Relaxed crystal structures

TiCrIr2B2 (P-62m), relaxed in r2SCAN:
{"group": "P-62m", "cell": {"a": 8.496, "c": 3.25}, "sites": [["Ti", "3f", 0.4152, 0, 0], ["Cr", "3f", 0.8241, 0, 0], ["Ir", "6k", 0.1874, 0.726, 0.5], ["B", "1b", 0, 0, 0.5], ["B", "2c", "1/3", "2/3", 0], ["B", "3g", 0.2035, 0, 0.5]]}
